Relaxed point defects in Ag2CdSnS4 (Pm)

Each is one defect in a periodic cell, named by the atoms that it adds and removes. Nearby atoms may have rearranged, and its site needn't be the most stable one. Unless it was free, the lattice is the bulk crystal's, which may come from another functional.

One Ag vacancy (Ag11Cd6S24Sn6), relaxed in r2SCAN+rVV10:
47
Lattice="6.7039 0 7.1844 13.5114 0 -0.0685 0 11.9848 0" pbc="T T T"
Ag 6.712 0 0.033
S 10.973 0 0.044
Ag 6.674 3.948 0.027
S 10.914 3.982 0.027
Ag 6.674 8.037 0.027
S 10.914 8.003 0.027
S 4.17 0 0.051
Ag 13.526 3.89 0.055
S 4.112 3.99 0.05
S 4.112 7.995 0.05
Ag 13.526 8.095 0.055
S 14.406 1.805 1.141
S 14.406 10.179 1.141
S 7.657 5.992 1.225
S 14.392 5.992 1.22
Sn 3.251 1.969 1.33
S 7.67 1.99 1.318
Sn 10.061 1.955 1.285
Sn 3.271 5.992 1.319
Sn 10.047 5.992 1.279
Sn 3.251 10.015 1.33
S 7.67 9.994 1.318
Sn 10.061 10.029 1.285
S 4.258 1.982 3.5
S 10.985 1.964 3.495
Cd 13.605 1.964 3.541
S 4.191 5.992 3.523
S 10.969 5.992 3.486
S 4.258 10.003 3.5
S 10.985 10.021 3.495
Cd 13.605 10.021 3.541
Cd 6.785 5.992 3.635
Cd 13.576 5.992 3.655
Cd 6.875 1.885 3.764
Cd 6.875 10.1 3.764
Ag 9.74 0 4.6
Ag 16.688 3.944 4.634
Ag 9.892 3.966 4.621
Ag 9.892 8.018 4.621
Ag 16.688 8.04 4.634
Ag 16.739 0 4.711
S 14.268 0 4.899
S 7.449 4.003 4.932
S 14.226 3.957 4.88
S 7.449 7.981 4.932
S 14.226 8.028 4.88
S 7.383 0 5.236

One interstitial H atom (Ag12Cd6HS24Sn6, charge +1), loosely relaxed in r2SCAN+rVV10:
49
Lattice="6.7039 0 7.1844 6.8074 0 -7.253 0 11.9848 0" pbc="T T T"
S 7.714 1.994 -6.052
S 7.717 9.987 -6.057
S 7.713 5.996 -5.945
S 4.255 1.99 -3.729
Cd 6.829 2.148 -3.701
S 4.325 6 -3.742
Cd 6.826 9.84 -3.708
S 4.256 10.01 -3.728
Cd 6.916 5.997 -3.521
Ag 3.173 0.016 -2.495
Ag 3.248 4.052 -2.532
Ag 9.98 4.125 -2.481
Ag 9.987 7.87 -2.505
Ag 3.266 7.965 -2.514
Ag 10.914 11.978 -2.535
S 7.276 0.001 -2.39
H 8.642 11.983 -2.363
S 7.541 3.977 -2.262
S 7.547 8.016 -2.265
Ag 13.429 11.982 -0.068
S 10.877 0 -0.008
S 4.099 3.997 -0.007
Ag 6.588 4.014 0.023
S 10.908 4.002 -0.02
Ag 13.42 4.042 -0.035
Ag 6.612 7.947 0.025
Ag 13.4 7.931 -0.039
S 4.116 7.981 0.001
S 10.896 7.983 -0.023
S 4.123 11.982 0.011
Ag 6.651 11.975 0.061
S 7.663 2.013 1.181
S 7.677 5.979 1.22
S 7.662 9.963 1.189
Sn 3.286 2.006 1.291
Sn 10.038 2.024 1.26
Sn 3.282 5.989 1.308
Sn 10.053 5.99 1.275
Sn 3.288 9.97 1.287
Sn 10.038 9.96 1.261
S 4.221 2.132 3.481
S 4.282 5.984 3.464
S 4.233 9.851 3.473
Cd 6.854 2.064 3.595
Cd 6.872 6.001 3.637
Cd 6.866 9.929 3.607
S 7.405 0.007 4.84
S 7.507 4.006 4.922
S 7.519 7.983 4.93

One interstitial H atom (Ag12Cd6HS24Sn6, charge -1), loosely relaxed in r2SCAN+rVV10:
49
Lattice="6.7039 0 7.1844 6.8074 0 -7.253 0 11.9848 0" pbc="T T T"
S 7.646 9.978 -6.094
S 7.701 2.04 -5.99
S 7.704 5.979 -6.015
S 4.324 2.084 -3.702
S 4.345 5.875 -3.71
S 4.213 9.964 -3.702
Cd 6.809 9.971 -3.729
Cd 6.93 1.991 -3.565
Cd 6.955 5.955 -3.588
Ag 10.041 3.954 -2.601
Ag 9.902 7.994 -2.616
Ag 9.925 11.914 -2.566
Ag 3.381 0.076 -2.476
Ag 3.401 7.861 -2.461
Ag 3.129 3.999 -2.448
S 7.479 8.014 -2.352
S 7.586 3.978 -2.275
S 7.496 11.918 -2.346
H 12.065 9.913 -1.518
Ag 13.427 0.041 -0.06
Ag 13.361 7.971 -0.085
S 4.094 0.029 0.002
Ag 6.597 0.004 -0.028
S 4.136 3.977 0.002
Ag 6.667 3.984 0.024
S 10.834 3.976 -0.008
Ag 13.353 4.007 -0.04
S 4.115 7.942 0.01
Ag 6.622 7.945 -0.02
S 10.824 7.918 0.05
S 10.864 0.027 0.067
Sn 3.278 1.963 1.229
S 7.654 1.966 1.226
Sn 3.283 6.002 1.217
S 7.618 9.976 1.222
Sn 10.029 2 1.335
Sn 10.023 5.944 1.34
S 7.647 5.988 1.25
Sn 10.006 9.967 1.285
Sn 3.277 9.977 1.652
S 4.18 1.916 3.446
S 4.176 5.997 3.439
Cd 6.756 1.963 3.616
Cd 6.752 6.02 3.642
Cd 7.113 9.98 3.704
S 4.63 9.945 4.509
S 7.616 0.076 4.923
S 7.384 3.983 4.881
S 7.635 7.904 4.933

One interstitial Cl atom (Ag12Cd6ClS24Sn6, charge -1), relaxed in r2SCAN+rVV10:
49
Lattice="6.7039 0 7.1844 6.8074 0 -7.253 0 11.9848 0" pbc="T T T"
Ag 6.859 0.021 -7.188
Ag 6.795 3.997 -7.112
S 7.698 2.015 -5.822
S 7.698 5.98 -5.817
S 4.49 9.972 -4.258
Cd 7.071 9.985 -3.674
S 4.278 1.987 -3.637
S 4.307 5.987 -3.64
Cd 6.845 1.969 -3.441
Cd 6.882 6.008 -3.424
Ag 3.196 8.165 -2.976
Ag 3.184 11.77 -2.985
Ag 10.067 8.079 -2.671
Ag 10.093 11.918 -2.691
Ag 3.315 4.001 -2.364
S 7.629 8.035 -2.275
S 7.647 11.942 -2.296
Ag 9.815 4.051 -2.203
S 7.382 3.98 -2.135
Cl 4.591 10.015 -1.31
S 10.984 0.128 -0.15
S 10.99 7.856 -0.156
Ag 6.707 0.089 0.004
Ag 6.664 7.843 0.017
S 10.969 3.994 0.108
Ag 0.059 7.956 0.056
Ag 6.564 3.981 0.209
S 4.198 0.394 0.323
S 4.072 3.996 0.251
S 4.164 7.623 0.274
Sn 10.083 9.979 0.872
Sn 3.527 10.001 1.023
S 7.712 9.962 1.09
S 1.12 9.987 1.17
S 7.73 2.006 1.319
Sn 10.105 1.982 1.332
S 7.741 5.959 1.315
Sn 10.117 6.004 1.335
Sn 3.272 5.894 1.631
Sn 3.269 2.116 1.664
S 4.339 9.981 3.324
Cd 6.907 10.007 3.551
Cd 6.847 2.04 3.731
Cd 6.859 5.987 3.724
S 4.252 2.17 3.83
S 4.263 5.866 3.792
S 7.568 8.035 4.892
S 7.562 11.975 4.898
S 7.563 4.013 5.018

One interstitial Cl atom (Ag12Cd6ClS24Sn6, charge +1), relaxed in r2SCAN+rVV10:
49
Lattice="6.7039 0 7.1844 6.8074 0 -7.253 0 11.9848 0" pbc="T T T"
S 7.455 2.265 -5.9
S 7.717 5.988 -5.861
S 7.448 9.744 -5.92
S 4.333 6.012 -3.704
S 4.146 2.032 -3.57
S 4.17 9.989 -3.564
Cd 6.682 2.117 -3.429
Cd 6.925 5.999 -3.432
Cd 6.703 9.865 -3.445
Ag 2.809 0.015 -2.858
S 7.868 0.004 -2.904
Ag 9.948 3.924 -2.562
Ag 9.966 8.076 -2.556
Ag 3.251 4.168 -2.365
Ag 3.24 7.888 -2.381
Ag 10.263 0.031 -2.194
S 7.524 3.998 -2.13
S 7.538 7.995 -2.129
Cl 5.334 11.931 -0.532
Ag 7.834 11.899 -0.528
Ag 13.315 4.231 -0.13
Ag 13.328 7.748 -0.123
S 2.992 0.015 0.041
S 10.83 4.033 0.004
S 10.841 7.953 0.007
S 4.102 3.982 0.116
S 4.084 8.016 0.11
Ag 0.361 0.027 0.249
S 11.163 0 0.16
Ag 6.619 3.911 0.186
Ag 6.589 8.029 0.168
S 7.791 1.875 1.169
S 7.795 10.039 1.208
Sn 10.152 2.041 1.347
S 7.61 5.985 1.285
Sn 9.985 5.993 1.342
Sn 3.283 5.996 1.388
Sn 10.164 9.937 1.356
Sn 3.031 2.143 1.475
Sn 3.022 9.864 1.464
S 4.242 1.972 3.494
Cd 6.851 2.045 3.538
S 4.216 10.036 3.492
S 4.182 5.995 3.587
Cd 6.814 9.944 3.568
Cd 6.771 5.985 3.69
S 7.123 0.005 4.919
S 7.501 3.973 4.898
S 7.487 8.002 4.896

One interstitial B atom (Ag12BCd6S24Sn6, charge +3), relaxed in r2SCAN+rVV10:
49
Lattice="6.7039 0 7.1844 6.8074 0 -7.253 0 11.9848 0" pbc="T T T"
Ag 6.553 0.083 -6.932
Ag 6.558 3.867 -6.934
S 7.645 6.011 -6.051
S 7.644 9.945 -6.052
S 7.76 1.98 -5.81
S 4.404 2.002 -3.718
S 4.178 5.8 -3.746
Cd 6.748 10.083 -3.662
S 4.124 10.186 -3.739
Cd 6.804 5.956 -3.644
Cd 6.966 2.049 -3.359
Ag 3.849 7.991 -2.747
Ag 9.963 0.396 -2.509
Ag 9.978 3.555 -2.531
S 7.296 8.029 -2.401
Ag 3.304 0.27 -2.313
Ag 3.306 3.796 -2.338
Ag 9.708 8.048 -2.307
S 7.596 11.917 -2.262
S 7.641 4.125 -2.23
S 4.013 7.978 -0.178
Ag 6.56 7.975 -0.056
Ag 13.438 7.975 -0.139
S 10.824 0.02 -0.036
S 10.83 3.956 -0.032
S 10.881 7.986 -0.011
Ag 6.76 0.054 0.051
Ag 6.737 3.943 0.064
S 4.226 3.999 0.127
S 4.237 11.958 0.12
Sn 3.2 6.031 1.155
Sn 10.018 5.966 1.214
S 7.635 6.07 1.208
Sn 3.2 9.93 1.154
S 7.617 9.916 1.196
Sn 10.002 9.998 1.208
Sn 10.055 1.988 1.33
Sn 3.322 1.98 1.373
S 7.672 2.001 1.388
S 4.345 6.303 3.359
S 4.359 9.673 3.352
S 4.499 1.961 3.467
Cd 7.259 5.665 3.616
Cd 7.293 10.293 3.62
B 5.057 7.985 3.674
Cd 7.118 1.991 3.861
S 6.641 7.983 4.574
S 7.567 3.971 5.249
S 7.567 0.009 5.254

One interstitial B atom (Ag12BCd6S24Sn6, charge +1), relaxed in r2SCAN+rVV10:
49
Lattice="6.7039 0 7.1844 6.8074 0 -7.253 0 11.9848 0" pbc="T T T"
Ag 6.717 0.014 -7.112
Ag 6.581 7.804 -6.953
S 7.669 2.018 -5.958
S 7.545 9.918 -6.009
S 7.696 5.828 -5.905
S 4.26 9.918 -3.702
S 4.22 1.933 -3.581
S 4.297 5.976 -3.625
Cd 6.839 9.912 -3.607
Cd 6.855 1.917 -3.509
Cd 6.931 5.947 -3.457
Ag 9.959 3.913 -2.568
Ag 10.093 8.076 -2.574
Ag 3.222 3.967 -2.462
Ag 3.226 11.84 -2.464
Ag 3.321 7.983 -2.392
Ag 10.054 11.548 -2.359
S 7.659 7.979 -2.274
S 7.648 11.892 -2.323
S 7.528 3.896 -2.205
Ag 6.557 11.706 -0.111
S 4.145 3.928 0.024
Ag 13.235 3.929 -0.028
S 4.115 7.831 0.026
Ag 6.639 7.913 -0.009
S 4.056 11.962 -0.046
S 10.747 3.934 0.067
Ag 6.687 3.961 0.136
S 10.776 7.908 0.063
S 10.861 11.962 0.13
Sn 3.24 1.915 1.176
S 7.606 1.809 1.299
Sn 3.273 5.933 1.272
Sn 9.942 9.933 1.338
Sn 10.03 1.94 1.403
S 7.598 5.971 1.413
Sn 10.001 5.951 1.404
S 7.552 9.88 1.415
Sn 3.188 9.863 1.628
Cd 6.203 11.818 2.746
Cd 6.482 3.157 3.167
S 4.327 1.755 3.363
S 4.219 5.874 3.496
Cd 6.725 6.452 3.795
S 4.985 9.872 4.219
B 6.702 9.9 4.846
S 7.477 4.339 4.999
S 7.461 11.568 4.973
S 7.551 8.339 5.187

One interstitial C atom (Ag12CCd6S24Sn6, charge +2), loosely relaxed in r2SCAN+rVV10:
49
Lattice="6.7039 0 7.1844 6.8074 0 -7.253 0 11.9848 0" pbc="T T T"
Ag 6.763 0.322 -7.064
Ag 6.73 3.57 -7.123
S 7.722 9.645 -5.951
S 7.35 6.706 -5.947
S 7.925 1.99 -5.667
C 7.551 8.126 -5.051
S 4.614 1.972 -3.692
S 4.132 9.967 -3.669
Cd 6.535 5.671 -3.582
S 4.061 5.918 -3.608
Cd 6.552 10.583 -3.618
S 7.591 8.126 -3.324
Cd 7.204 2.14 -3.197
Ag 10.325 3.981 -2.605
Ag 10.11 7.995 -2.565
Ag 3.283 0.222 -2.522
Ag 10.155 0.166 -2.468
Ag 3.244 3.657 -2.422
S 7.874 4.256 -2.166
Ag 3.324 7.985 -2.248
S 7.724 0.01 -2.074
S 4.416 3.637 -0.093
Ag 6.878 3.432 -0.026
S 10.53 7.948 -0.014
S 4.11 11.893 0.005
Ag 6.573 0.325 0.124
S 10.953 3.971 0.055
S 4.217 7.949 0.066
S 10.982 11.939 0.06
Ag 6.655 7.914 0.614
Sn 3.125 5.715 1.065
S 7.59 5.722 1.132
S 7.594 10.112 1.131
Sn 9.95 5.894 1.337
Sn 3.441 9.905 1.324
Sn 9.964 10.011 1.301
Sn 3.531 1.916 1.36
Sn 10.22 1.963 1.375
S 7.863 1.884 1.643
S 4.123 6.034 3.307
S 4.516 1.962 3.535
Cd 6.663 5.936 3.531
S 4.22 10.059 3.555
Cd 6.82 10.131 3.589
Cd 7.077 2.107 4.114
S 7.56 8.003 4.62
S 7.581 11.895 5.142
S 7.58 4.278 5.178
Ag 5.948 7.901 6.343

One interstitial C atom (Ag12CCd6S24Sn6, charge +4), loosely relaxed in r2SCAN+rVV10:
49
Lattice="6.7039 0 7.1844 6.8074 0 -7.253 0 11.9848 0" pbc="T T T"
Ag 6.911 4.024 -7.065
S 7.682 1.807 -6.001
S 7.684 6.209 -5.955
Cd 6.472 10.042 -4.535
Cd 6.771 2.375 -3.786
Cd 6.766 5.635 -3.741
S 4.298 1.941 -3.61
S 4.295 6.067 -3.587
S 4.238 10.027 -3.591
Ag 3.155 4.012 -2.578
Ag 10.351 0.095 -2.42
Ag 10.35 7.884 -2.398
Ag 3.203 0.08 -2.287
Ag 3.241 8.019 -2.311
S 7.62 3.984 -2.171
Ag 10.103 4.011 -2.224
C 7.618 10.013 -2.152
S 7.653 11.58 -2.092
S 7.67 8.453 -2.044
Ag 13.201 7.954 -0.233
Ag 13.204 11.982 -0.2
S 3.922 3.988 0.018
Ag 6.348 3.952 -0.036
S 4.221 0.024 0.076
S 4.215 7.958 0.081
S 10.766 8.019 0.112
S 10.76 11.963 0.097
S 11.057 4.003 0.153
Ag 6.689 0.092 0.386
Ag 6.665 7.827 0.439
S 1.069 9.969 0.801
S 7.678 2.15 1.208
S 7.695 5.774 1.202
Sn 3.415 9.984 1.327
Sn 3.259 1.983 1.37
Sn 10.057 2.052 1.376
Sn 10.066 5.949 1.392
Sn 3.26 5.991 1.372
S 7.536 9.962 1.355
Sn 9.898 9.994 1.418
S 4.166 2.095 3.563
Cd 6.772 2.069 3.622
S 4.185 5.898 3.562
Cd 6.793 5.909 3.618
S 4.126 9.977 3.597
Cd 6.74 9.979 3.822
S 7.504 7.91 4.847
S 7.471 0.064 4.859
S 7.445 3.985 4.989

One interstitial C atom (Ag12CCd6S24Sn6), loosely relaxed in r2SCAN+rVV10:
49
Lattice="6.7039 0 7.1844 6.8074 0 -7.253 0 11.9848 0" pbc="T T T"
Ag 6.771 8.111 -6.734
S 7.811 5.957 -6.147
S 7.745 2.05 -5.956
S 7.725 10.278 -6.014
S 4.184 5.857 -4.079
Cd 6.769 5.914 -3.854
S 4.323 1.961 -3.617
Cd 6.896 10.062 -3.609
Cd 6.928 2.003 -3.519
S 4.241 10.204 -3.549
Ag 9.926 7.943 -2.902
Ag 3.904 7.884 -2.755
Ag 10.016 0.14 -2.655
Ag 3.313 4.003 -2.479
S 7.506 7.925 -2.535
Ag 9.908 3.638 -2.449
Ag 3.108 0.193 -2.303
S 7.518 4.09 -2.344
S 7.59 0.001 -2.243
S 11.21 6.03 -1.96
Ag 6.475 8.116 -0.26
S 3.953 8.1 -0.17
Ag 13.423 3.972 -0.111
S 4.238 0.102 0.021
S 10.719 0.062 0.049
Ag 13.184 0.225 0.01
S 10.931 3.702 0.011
S 4.113 4.049 -0.018
Ag 6.603 4.006 -0.013
S 10.977 8.404 0.105
Ag 6.794 11.983 0.103
Sn 10.2 6.071 0.752
S 7.755 6.153 0.854
Sn 3.285 10.071 1.128
Sn 3.32 2.099 1.235
S 7.635 2.072 1.314
S 7.624 9.884 1.27
Sn 10.01 1.983 1.423
Sn 10.006 10.127 1.452
Sn 3.425 6.091 1.635
Cd 6.907 5.631 3.079
S 4.337 2.066 3.41
S 4.125 9.986 3.383
Cd 6.692 9.968 3.577
Cd 6.923 1.901 3.752
C 5.66 6.831 4.544
S 7.54 4.03 4.829
S 7.387 11.83 5.013
S 6.835 7.887 5.133

One interstitial C atom (Ag12CCd6S24Sn6, charge +1, atomic moments summing to 0.7 μB), loosely relaxed in r2SCAN+rVV10:
49
Lattice="6.7039 0 7.1844 6.8074 0 -7.253 0 11.9848 0" pbc="T T T"
Ag 6.722 8.241 -6.942
S 7.675 6.055 -6.175
S 7.76 2.011 -6.028
S 7.684 10.255 -5.913
S 4.428 2.005 -3.767
S 4.098 5.878 -3.759
Cd 6.732 5.897 -3.843
Cd 7.05 1.995 -3.577
S 4.188 10.181 -3.609
Cd 6.822 10.014 -3.515
Ag 10.143 4.153 -2.906
Ag 9.964 0.181 -2.656
Ag 9.693 8.394 -2.664
Ag 3.689 8.006 -2.556
S 7.721 4.09 -2.454
Ag 3.211 0.306 -2.389
Ag 3.242 3.801 -2.427
S 11.301 6.358 -2.365
S 7.36 7.862 -2.409
S 7.547 11.983 -2.232
Ag 6.666 3.982 -0.207
S 4.16 3.989 -0.052
S 3.905 8.057 -0.052
Ag 6.401 8.121 -0.121
S 4.225 0.032 0.006
S 10.736 0.052 -0.026
Ag 13.196 0.154 -0.028
S 10.814 4.005 -0.038
Ag 6.769 0.127 0.117
Ag 13.313 4.002 0.059
S 10.897 8.167 0.103
S 7.632 6.122 1.013
Sn 3.337 2.049 1.177
Sn 10.032 6.061 1.163
S 7.62 9.947 1.186
Sn 3.246 10.051 1.206
Sn 10.039 2.059 1.311
S 7.655 2.162 1.342
Sn 10.006 10.086 1.377
Sn 3.297 5.963 1.623
Cd 7.174 5.195 3.214
S 4.306 2.073 3.386
S 4.202 10.069 3.427
Cd 6.742 9.938 3.512
Cd 6.851 1.627 3.717
C 6.019 6.755 4.502
S 7.478 3.664 5.018
S 7.193 7.809 5.01
S 7.527 11.662 5.048

One interstitial Li atom (Ag12Cd6LiS24Sn6, charge -1), loosely relaxed in r2SCAN+rVV10:
49
Lattice="6.7039 0 7.1844 6.8074 0 -7.253 0 11.9848 0" pbc="T T T"
Ag 6.805 3.997 -7.078
S 7.799 1.921 -5.964
S 7.808 6.063 -5.965
S 6.424 9.962 -5.959
S 4.334 1.967 -3.731
S 4.353 5.989 -3.747
Cd 6.922 1.961 -3.58
Cd 6.941 5.987 -3.578
Cd 6.492 9.97 -3.436
S 3.947 9.973 -3.339
Ag 10.055 8.049 -2.742
Ag 10.045 11.916 -2.73
Ag 3.268 3.991 -2.562
Ag 10.017 3.976 -2.378
S 7.548 3.972 -2.304
S 7.586 8.029 -2.28
S 7.577 11.912 -2.273
Ag 3.254 0.197 -2.213
Ag 3.297 7.744 -2.208
Li 8.487 9.974 -1.193
Ag 13.39 7.902 -0.155
S 10.778 0.149 -0.106
Ag 13.4 0.058 -0.119
S 10.776 7.803 -0.117
S 4.123 3.976 0
Ag 6.628 3.977 -0.011
S 10.955 3.975 0.049
S 4.295 0.035 0.12
S 4.315 7.92 0.125
Ag 6.843 7.966 0.158
Ag 6.82 11.965 0.166
S 8.089 9.969 1.201
Sn 3.385 1.969 1.302
Sn 10.038 1.996 1.283
S 7.656 2.067 1.316
S 7.659 5.881 1.319
Sn 3.392 5.986 1.298
Sn 10.041 5.958 1.275
Sn 2.895 9.964 1.302
Sn 10.61 9.969 1.416
S 4.345 9.984 3.357
S 4.238 2.056 3.527
S 4.231 5.907 3.528
Cd 6.925 9.965 3.51
Cd 6.82 2.011 3.725
Cd 6.808 5.946 3.726
S 7.536 7.986 4.858
S 7.498 11.948 4.87
S 7.533 3.979 5.013

One interstitial Li atom (Ag24Cd12LiS48Sn12, charge +1), relaxed in r2SCAN+rVV10:
97
Lattice="0.0517 -11.9848 -7.2187 -0.0517 -11.9848 7.2187 -13.4596 0 -7.1502" pbc="T T T"
S -9.241 -13.984 -10.897
S -9.145 -9.985 -10.884
Cd -13.306 -17.99 -10.66
Cd -13.303 -9.978 -10.663
Cd -13.302 -6 -10.661
Cd -13.237 -13.983 -10.643
Ag -10.224 -16.016 -9.664
Ag -10.213 -11.947 -9.661
Ag -10.216 -7.991 -9.67
S -5.946 -12.059 -9.475
S -12.666 -16 -9.372
S -12.657 -11.967 -9.375
S -12.663 -7.989 -9.376
Li -5.227 -13.991 -8.371
Ag -0.064 -11.975 -7.167
S -9.338 -19.985 -7.136
Ag -6.84 -16.112 -7.116
S -9.342 -15.991 -7.132
S -9.331 -11.983 -7.128
S -2.592 -12.01 -7.139
Ag -6.823 -11.88 -7.097
S -9.334 -7.988 -7.133
Ag -6.83 -7.956 -7.108
S -9.345 -4 -7.148
S -5.71 -13.997 -5.969
S -12.545 -21.982 -5.866
S -12.545 -17.993 -5.866
S -5.783 -18.032 -5.9
S -12.551 -13.988 -5.873
S -12.543 -9.984 -5.868
Sn -3.405 -9.984 -5.863
S -5.78 -9.946 -5.896
S -12.542 -5.995 -5.862
S -5.785 -5.961 -5.911
S -12.58 -2.005 -5.879
Sn -10.207 -2.001 -5.878
Sn -10.171 -21.979 -5.839
Sn -10.171 -17.992 -5.833
Sn -10.175 -13.986 -5.844
Sn -10.169 -9.982 -5.832
Sn -10.168 -5.994 -5.839
Sn -3.326 -13.986 -5.743
S -9.207 -17.989 -3.66
S -2.445 -17.97 -3.697
S -9.234 -13.988 -3.66
S -9.21 -9.979 -3.657
S -2.442 -9.992 -3.695
S -9.196 -5.991 -3.665
S -2.449 -6.021 -3.685
Cd -6.746 -2 -3.717
S -2.404 -13.982 -3.578
Cd -6.617 -21.957 -3.505
Cd -6.619 -18.028 -3.475
Cd -13.391 -13.983 -3.454
Cd -6.666 -13.986 -3.519
Cd -6.622 -9.948 -3.474
Cd -6.618 -6.021 -3.508
Cd -13.353 -9.983 -3.445
Ag -3.498 -19.945 -2.472
Ag -10.285 -16.002 -2.469
Ag -10.287 -11.977 -2.477
Ag -10.269 -7.981 -2.457
Ag -3.496 -8.015 -2.469
Ag -3.513 -4.057 -2.515
Ag -3.502 -16.013 -2.449
Ag -3.494 -11.947 -2.445
S -5.955 -15.986 -2.281
S -5.95 -11.988 -2.282
S -5.998 -3.932 -2.263
S -5.943 -20.01 -2.184
S -12.731 -15.976 -2.179
S -12.732 -11.991 -2.179
S -12.715 -7.995 -2.158
S -5.943 -7.965 -2.184
Ag -6.886 -16.022 0.013
Ag -6.892 -11.951 0.007
S -2.628 -19.972 0.061
Ag -0.112 -19.986 0.075
S -2.622 -15.984 0.071
Ag -0.105 -15.997 0.084
S -9.401 -11.987 0.068
S -2.618 -11.985 0.072
Ag -0.101 -11.983 0.078
Ag -6.885 -8.042 0.109
S -2.627 -8 0.061
Ag -0.11 -7.989 0.077
S -2.644 -3.977 0.078
Ag -0.116 -4.024 0.052
S -5.837 -13.985 1.172
S -5.837 -10.034 1.309
Sn -3.458 -17.98 1.358
Sn -3.466 -13.984 1.354
Sn -3.458 -9.992 1.359
Sn -3.459 -6.002 1.353
S -2.549 -13.979 3.55
S -2.501 -9.958 3.535
Ag -3.565 -11.915 4.714

One interstitial Na atom (Ag12Cd6NaS24Sn6, charge +1), loosely relaxed in r2SCAN+rVV10:
49
Lattice="6.7039 0 7.1844 6.8074 0 -7.253 0 11.9848 0" pbc="T T T"
S 7.702 9.979 -6.079
S 7.711 1.96 -6.01
S 7.716 6.005 -5.99
S 4.301 2.017 -3.692
S 4.301 5.992 -3.693
Cd 6.832 9.993 -3.704
Cd 6.892 2.043 -3.599
Cd 6.888 5.948 -3.579
S 4.288 10 -3.371
Ag 9.831 0.243 -3.085
Ag 9.821 7.696 -3.063
Ag 3.194 4.02 -2.538
Ag 3.182 0.141 -2.415
Ag 10.001 4.031 -2.409
Ag 3.194 7.889 -2.407
S 7.553 3.99 -2.267
S 7.516 8.016 -2.324
S 7.519 11.967 -2.329
Na 9.038 9.984 -1.29
Ag 13.312 0.003 -0.057
S 4.112 3.992 -0.078
Ag 6.606 3.99 0.02
S 10.909 3.99 0.033
Ag 13.419 3.989 0.015
Ag 13.317 7.948 -0.035
S 4.177 7.982 0.036
S 4.178 11.981 0.031
Ag 6.723 0.011 0.053
Ag 6.709 7.945 0.055
S 10.834 8.086 0.153
S 10.831 11.88 0.154
Sn 3.283 2.024 1.246
S 7.672 2.024 1.235
S 7.677 5.95 1.247
Sn 10.047 1.987 1.316
Sn 3.288 5.951 1.255
Sn 10.052 5.991 1.311
Sn 3.272 9.982 1.265
S 7.714 9.974 1.305
Sn 10.092 9.982 1.647
S 4.288 2.17 3.4
S 4.328 5.821 3.394
S 4.117 9.972 3.513
Cd 6.865 1.998 3.648
Cd 6.908 5.995 3.671
Cd 6.711 9.984 3.687
S 7.462 3.983 4.95
S 7.449 8.009 4.938
S 7.44 11.972 4.917

One interstitial Na atom (Ag12Cd6NaS24Sn6, charge -1), loosely relaxed in r2SCAN+rVV10:
49
Lattice="6.7039 0 7.1844 6.8074 0 -7.253 0 11.9848 0" pbc="T T T"
Ag 6.802 0.206 -7.08
Ag 6.748 7.747 -7.083
S 6.396 9.98 -5.957
S 7.826 2.1 -5.912
S 7.839 5.882 -5.924
S 4.285 1.957 -3.709
S 4.294 5.99 -3.69
Cd 6.88 1.966 -3.533
Cd 6.893 5.993 -3.547
S 3.904 9.984 -3.369
Cd 6.474 9.977 -3.378
Ag 9.911 8.251 -2.998
Ag 9.989 11.84 -2.848
Ag 3.295 3.97 -2.467
Ag 9.946 4.022 -2.466
S 7.493 3.982 -2.262
S 7.585 8.021 -2.348
S 7.594 11.922 -2.35
Ag 3.15 0.197 -2.212
Ag 3.189 7.77 -2.215
S 10.805 0.187 -0.104
S 10.797 7.781 -0.082
S 4.191 3.996 0.031
Ag 13.35 3.986 -0.006
Ag 6.85 8.011 0.038
Ag 6.83 11.982 0.021
S 4.29 0.089 0.072
Ag 6.721 4.007 0.08
S 10.846 3.994 0.05
S 4.303 7.922 0.082
S 8.088 10 1.037
Sn 3.41 1.999 1.316
S 7.63 2.012 1.347
Sn 10.012 1.995 1.3
Sn 3.422 5.999 1.309
Sn 10.007 5.976 1.326
Sn 2.927 9.995 1.26
S 7.624 5.988 1.367
Sn 10.544 9.975 1.389
S 4.504 10.035 3.226
Cd 7.212 9.97 3.317
S 4.225 2.06 3.557
S 4.209 5.995 3.566
Cd 6.799 1.987 3.758
Cd 6.78 6.006 3.777
S 7.379 11.893 4.948
S 7.534 3.994 4.98
S 7.411 8.072 4.967
Na 5.507 9.966 5.767

One interstitial N atom (Ag12Cd6NS24Sn6, charge -3), loosely relaxed in r2SCAN+rVV10:
49
Lattice="6.7039 0 7.1844 6.8074 0 -7.253 0 11.9848 0" pbc="T T T"
Ag 6.848 7.986 -7.04
S 7.614 5.884 -5.886
S 7.609 10.102 -5.887
S 7.794 1.992 -5.838
S 4.212 1.977 -3.615
S 4.243 6.071 -3.637
S 4.239 9.885 -3.644
Cd 6.852 2.011 -3.528
Cd 6.818 5.963 -3.453
Cd 6.808 10.063 -3.453
Ag 9.833 0.454 -2.57
S 7.85 8.012 -2.556
Ag 9.833 3.575 -2.533
Ag 10.395 8 -2.48
Ag 3.288 4.086 -2.322
Ag 3.023 7.987 -2.307
Ag 3.269 11.869 -2.313
S 7.428 0.047 -2.117
S 7.419 3.977 -2.126
S 4.67 8.019 -0.516
Ag 7.109 7.906 -0.224
S 10.855 0.066 0.016
Ag 13.421 0.207 -0.002
Ag 13.445 3.785 -0.005
S 10.87 3.895 0.019
S 4.184 4.611 0.039
S 4.185 11.386 0.048
S 10.953 7.973 0.076
Ag 6.582 4.035 0.242
Ag 6.598 11.889 0.255
Sn 3.426 2.003 0.646
N 3.829 8.004 0.978
S 7.617 1.982 1.315
Sn 10.122 5.948 1.329
S 7.736 6.04 1.338
S 7.728 9.869 1.317
Sn 10.11 9.997 1.322
Sn 10 1.98 1.369
Sn 3.201 6.143 1.57
Sn 3.194 9.859 1.579
S 4.19 2.018 3.109
Cd 6.606 2.001 3.719
Cd 6.692 5.941 3.701
Cd 6.702 10.048 3.677
S 4.129 5.762 3.768
S 4.137 10.228 3.77
S 7.487 0.031 4.935
S 7.499 3.964 4.931
S 7.311 7.996 4.95
